Relaxed crystal structures

SrGa4Se7 (Pmn21), relaxed in r2SCAN+rVV10:
{"group": "Pmn2_1", "cell": {"a": 15.416, "b": 6.497, "c": 6.24}, "sites": [["Sr", "2a", 0, 0.1157, 0], ["Ga", "4b", 0.1211, 0.6608, 0.3009], ["Ga", "4b", 0.2507, 0.8232, 0.8141], ["Se", "2a", 0, 0.8528, 0.4351], ["Se", "4b", 0.1129, 0.6973, 0.9189], ["Se", "4b", 0.1122, 0.3107, 0.4128], ["Se", "4b", 0.2421, 0.1853, 0.9201]]}

SrY2Ga2O7 (I4/mmm), relaxed in r2SCAN+rVV10:
{"group": "I4/mmm", "cell": {"a": 3.818, "c": 20.082}, "sites": [["Sr", "2b", 0, 0, 0.5], ["Y", "4e", 0, 0, 0.3078], ["Ga", "4e", 0, 0, 0.0929], ["O", "2a", 0, 0, 0], ["O", "8g", 0, 0.5, 0.1083], ["O", "4d", 0, 0.5, 0.25]]}

Sr2YGa2S6F (P-421m), relaxed in r2SCAN+rVV10:
{"group": "P-42_1m", "cell": {"a": 9.689, "c": 6.401}, "sites": [["Sr", "4e", 0.3436, 0.1564, 0.5203], ["Y", "2a", 0, 0, 0], ["Ga", "4e", 0.1354, 0.3646, 0.9149], ["F", "2c", 0.5, 0, 0.2138], ["S", "4e", 0.1361, 0.3639, 0.2537], ["S", "8f", 0.0593, 0.1857, 0.7246]]}

SrY2Ga2O5S2 (I4/mmm), relaxed in r2SCAN+rVV10:
{"group": "I4/mmm", "cell": {"a": 3.833, "c": 22.366}, "sites": [["Sr", "2b", 0, 0, 0.5], ["Y", "4e", 0, 0, 0.3347], ["Ga", "4e", 0, 0, 0.085], ["O", "2a", 0, 0, 0], ["O", "8g", 0, 0.5, 0.0958], ["S", "4e", 0, 0, 0.2041]]}

SrLuGa3S7 (P31c), relaxed in r2SCAN+rVV10:
{"group": "P31c", "cell": {"a": 7.25, "c": 12.126}, "sites": [["Sr", "2b", "1/3", "2/3", 0], ["Lu", "2b", "1/3", "2/3", 0.3622], ["Ga", "6c", 0.1422, 0.8116, 0.6374], ["S", "2a", 0, 0, 0.7206], ["S", "6c", 0.528, 0.5204, 0.7077], ["S", "6c", 0.0695, 0.751, 0.4596]]}

SrLu2Ga2OS6 (P312), relaxed in r2SCAN+rVV10:
{"group": "P312", "cell": {"a": 6.488, "c": 7.752}, "sites": [["Sr", "1d", "1/3", "2/3", 0.5], ["Lu", "1c", "1/3", "2/3", 0], ["Lu", "1e", "2/3", "1/3", 0], ["Ga", "2g", 0, 0, 0.2705], ["O", "1b", 0, 0, 0.5], ["S", "6l", 0.3423, -0.0028, 0.2052]]}

KLuGa2S5 (P-4m2), relaxed in r2SCAN+rVV10:
{"group": "P-4m2", "cell": {"a": 3.712, "c": 14.6}, "sites": [["Lu", "1a", 0, 0, 0], ["S", "1b", 0.5, 0.5, 0], ["S", "2e", 0, 0, 0.182], ["Ga", "2g", 0, 0.5, 0.2722], ["S", "2f", 0.5, 0.5, 0.3664], ["K", "1d", 0, 0, 0.5]]}

Sr2CaGa2S5F2 (I-4m2), relaxed in r2SCAN+rVV10:
{"group": "I-4m2", "cell": {"a": 3.842, "c": 34.526}, "sites": [["Ca", "2a", 0, 0, 0], ["S", "2b", 0, 0, 0.5], ["S", "4e", 0, 0, 0.0861], ["Ga", "4f", 0, 0.5, 0.1187], ["S", "4e", 0, 0, 0.3362], ["Sr", "4e", 0, 0, 0.2068], ["F", "2c", 0, 0.5, 0.25], ["F", "2d", 0, 0.5, 0.75]]}

SrLuScGa2OS6 (P312), relaxed in r2SCAN+rVV10:
{"group": "P312", "cell": {"a": 6.406, "c": 7.707}, "sites": [["Sr", "1d", "1/3", "2/3", 0.5], ["Lu", "1c", "1/3", "2/3", 0], ["Sc", "1e", "2/3", "1/3", 0], ["Ga", "2g", 0, 0, 0.2686], ["O", "1b", 0, 0, 0.5], ["S", "6l", 0.3509, 0.0067, 0.2034]]}

SrLuMgGa2S6F (P312), relaxed in r2SCAN+rVV10:
{"group": "P312", "cell": {"a": 6.425, "c": 7.578}, "sites": [["Sr", "1d", "1/3", "2/3", 0.5], ["Lu", "1c", "1/3", "2/3", 0], ["Mg", "1e", "2/3", "1/3", 0], ["Ga", "2g", 0, 0, 0.2438], ["F", "1b", 0, 0, 0.5], ["S", "6l", 0.3481, 0.0057, 0.2103]]}

SrLuMgGa2Se6F (P312), relaxed in r2SCAN+rVV10:
{"group": "P312", "cell": {"a": 6.745, "c": 7.781}, "sites": [["Sr", "1d", "1/3", "2/3", 0.5], ["Lu", "1c", "1/3", "2/3", 0], ["Mg", "1e", "2/3", "1/3", 0], ["Ga", "2g", 0, 0, 0.2499], ["F", "1b", 0, 0, 0.5], ["Se", "6l", 0.3519, 0.0075, 0.2155]]}
